Relaxed crystal structures

Ba3Ta4NbO15 (P4/mbm), relaxed in r2SCAN:
{"group": "P4/mbm", "cell": {"a": 12.641, "c": 3.982}, "sites": [["Ba", "2a", 0, 0, 0], ["Ba", "4g", 0.1677, 0.6677, 0], ["Ta", "8j", 0.0763, 0.2134, 0.5], ["Nb", "2c", 0, 0.5, 0.5], ["O", "2d", 0, 0.5, 0], ["O", "4h", 0.2808, 0.7808, 0.5], ["O", "8i", 0.0789, 0.2076, 0], ["O", "8j", 0.0064, 0.6576, 0.5], ["O", "8j", 0.0671, 0.8595, 0.5]]}

Ti2NbO6 (P42/mnm), relaxed in PBE0:
{"group": "P4_2/mnm", "cell": {"a": 4.669, "c": 9.012}, "sites": [["Nb", "2a", 0, 0, 0], ["Ti", "4e", 0, 0, 0.3348], ["O", "4f", 0.3014, 0.3014, 0], ["O", "8j", 0.3018, 0.3018, 0.3361]]}

RbNb4O6 (P4/mmm), relaxed in r2SCAN:
{"group": "P4/mmm", "cell": {"a": 4.161, "c": 8.309}, "sites": [["Rb", "1a", 0, 0, 0], ["Nb", "2e", 0, 0.5, 0.5], ["Nb", "2h", 0.5, 0.5, 0.2424], ["O", "1b", 0, 0, 0.5], ["O", "1c", 0.5, 0.5, 0], ["O", "4i", 0, 0.5, 0.2478]]}
